Relaxed structures from a DFT study of N on O's site in amorphous In-Ga-Zn oxide (In:Ga:Zn = 1:2:1)

They can include metastable forms and reference structures, such as a clean host or a free molecule. Learned potentials proposed many of the starting structures, and made any amorphous part.

A periodic cell (Ga36In18NO98Zn18, charge -1), relaxed in HSE06:
171
Lattice="12.8828 0 0 0 12.8828 0 0 0 12.8828" pbc="T T T"
O 5.911 3.758 0.136
O 11.355 12.69 0.08
O 3.002 2.131 0.515
Ga 1.27 8.992 0.485
O 7.915 1.237 0.607
O 3.448 4.854 0.833
O -0.001 5.058 0.827
Zn 4.571 1.126 1.022
In 1.849 6.145 1.063
O 9.741 6.219 1.067
In 11.06 7.814 1.124
O 10.487 9.798 1.112
Ga 4.95 7.573 1.323
Ga 2.352 11.741 1.402
Zn 11.892 1.065 1.497
O 6.446 6.494 1.506
Ga 5.384 10.859 1.485
N 7.036 11.633 1.529
Ga 9.856 4.281 1.642
O 0.259 7.909 1.606
In 8.488 10.219 1.61
Ga 6.286 4.632 1.65
O 2.198 9.954 1.716
O 10.264 2.384 1.816
O 4.068 12.152 1.812
O 3.327 7.255 2.114
O 1.118 12.876 2.126
Ga 7.3 0.465 2.18
O 8.054 4.389 2.267
Zn 8.218 6.747 2.301
O 5.192 9.184 2.385
O 5.758 1.437 2.5
Ga 12.783 4.284 2.508
Zn 3.372 3.945 2.559
O 0.007 2.476 2.768
O 7.899 8.63 2.912
O 1.552 5.019 2.978
O 11.05 4.555 3.128
Ga 1.505 1.505 3.231
O 5.149 4.626 3.191
Zn 3.117 8.85 3.151
O 11.195 0.187 3.323
O 11.091 7.873 3.314
Ga 12.789 8.564 3.366
O 3.091 2.302 3.489
O 9.634 10.665 3.491
Zn 12.834 12.086 3.717
O 8.166 0.333 3.835
In 10.682 2.213 3.905
Ga 6.355 8.873 3.983
O 0.102 10.242 4.028
Zn 4.69 1.358 4.079
Zn 8.08 4.516 4.235
O 8.829 6.376 4.163
O 1.317 7.902 4.336
Ga 9.716 12.251 4.325
In 9.461 8.87 4.401
Zn 10.73 6.063 4.597
O 0.951 0.608 4.715
Ga 5.156 5.74 4.668
O 5.223 7.582 4.673
O 8.871 2.895 4.87
In 1.601 5.916 4.861
O 3.237 9.634 4.896
O 5.973 10.521 4.857
O 12.452 5.802 5.361
O 3.947 12.738 5.471
O 6.701 5.177 5.575
O 7.598 8.67 5.583
Ga 4.307 10.967 5.575
O 10.043 0.673 5.665
In 7.72 1.098 5.717
O 5.689 1.99 5.705
O 3.555 5.866 5.672
In 1.254 9.611 5.746
O 11.49 2.844 5.801
O 1.422 4.024 5.861
O 10.172 7.857 6.044
O 8.942 11.185 6.079
Ga 1.858 0.434 6.27
In 8.287 6.68 6.292
Ga 7.229 10.499 6.255
Ga 12.533 4.269 6.354
O 9.652 5.105 6.457
In 4.026 8.012 6.468
Ga 9.545 3.33 6.632
O 1.537 11.534 6.575
Zn 6.314 3.621 6.764
O 6.488 12.485 6.808
Ga 4.851 0.811 6.935
Ga 11.426 1.119 6.923
In 3.035 3.71 7.017
O 12.467 9.611 6.987
O 3.072 1.584 7.118
O 4.324 10.11 7.24
O 7.86 2.551 7.32
O 2.08 8.285 7.292
O 0.392 1.125 7.419
Ga 10.987 8.663 7.416
O 11.287 12.285 7.677
O 4.824 4.195 7.755
Ga 9.657 11.47 7.761
O 10.346 2.21 8.003
O 5.291 7.442 7.993
O 7.089 10.079 8.046
O 12.165 4.604 8.101
In 0.153 11.338 8.15
O 7.956 6.945 8.362
O 10.077 9.841 8.536
Ga 6.739 8.38 8.684
O 5.21 0.853 8.803
O 1.971 3.791 8.798
O 11.163 7.48 8.846
Zn 5.053 5.717 8.92
Ga 3.606 10.366 8.905
O 8.624 12.627 8.855
Ga 1.471 8.319 9.041
In 6.535 11.968 8.962
In 1.089 1.906 9.188
Ga 12.167 6.041 9.202
O 2.065 11.319 9.172
In 8.607 1.977 9.295
Zn 11.007 3.595 9.332
O 9.132 4.064 9.446
O 1.016 6.574 9.5
Ga 8.167 5.582 9.63
O 0.165 9.503 9.724
O 4.857 11.162 9.925
Ga 2.134 5.127 10.008
O 3.022 8.872 9.978
O 6.469 5.05 10.089
O 3.644 6.098 10.242
O 12.761 12.647 10.238
Ga 4.32 1.457 10.312
O 12.293 2.494 10.297
In 11.017 8.952 10.354
O 2.5 1.197 10.464
O 6.612 8.673 10.458
O 7.127 2.114 10.728
O 11.546 5.2 10.734
Zn 9.253 12.118 10.732
O 4.394 3.24 10.867
In 1.063 11.126 10.958
O 7.335 11.72 11.045
O 9.897 1.141 11.062
Ga 6.206 3.64 11.229
O 10.434 10.707 11.223
Ga 11.765 0.872 11.339
O 8.558 6.33 11.265
Ga 3.621 7.636 11.268
O 1.739 4.283 11.586
Ga 6.661 10.076 11.69
Zn 4.162 11.74 11.658
O 4.955 0.619 11.901
O 11.066 7.574 11.939
Zn 6.916 0.557 12.039
In 12.571 3.821 12.044
Ga 10.173 5.857 11.97
Zn 7.094 7.419 11.992
Zn 1.784 1.112 12.318
Ga 3.371 3.628 12.385
O 5.044 7.513 12.379
O 2.087 7.668 12.392
O 2.31 12.004 12.41
O 0.11 10.137 12.533
O 5.056 10.345 12.604
O 12.856 1.817 12.682
O 10.264 4.017 12.667
Zn 9.447 2.077 12.833
O 7.719 9.099 12.846
Ga 11.292 10.909 12.834
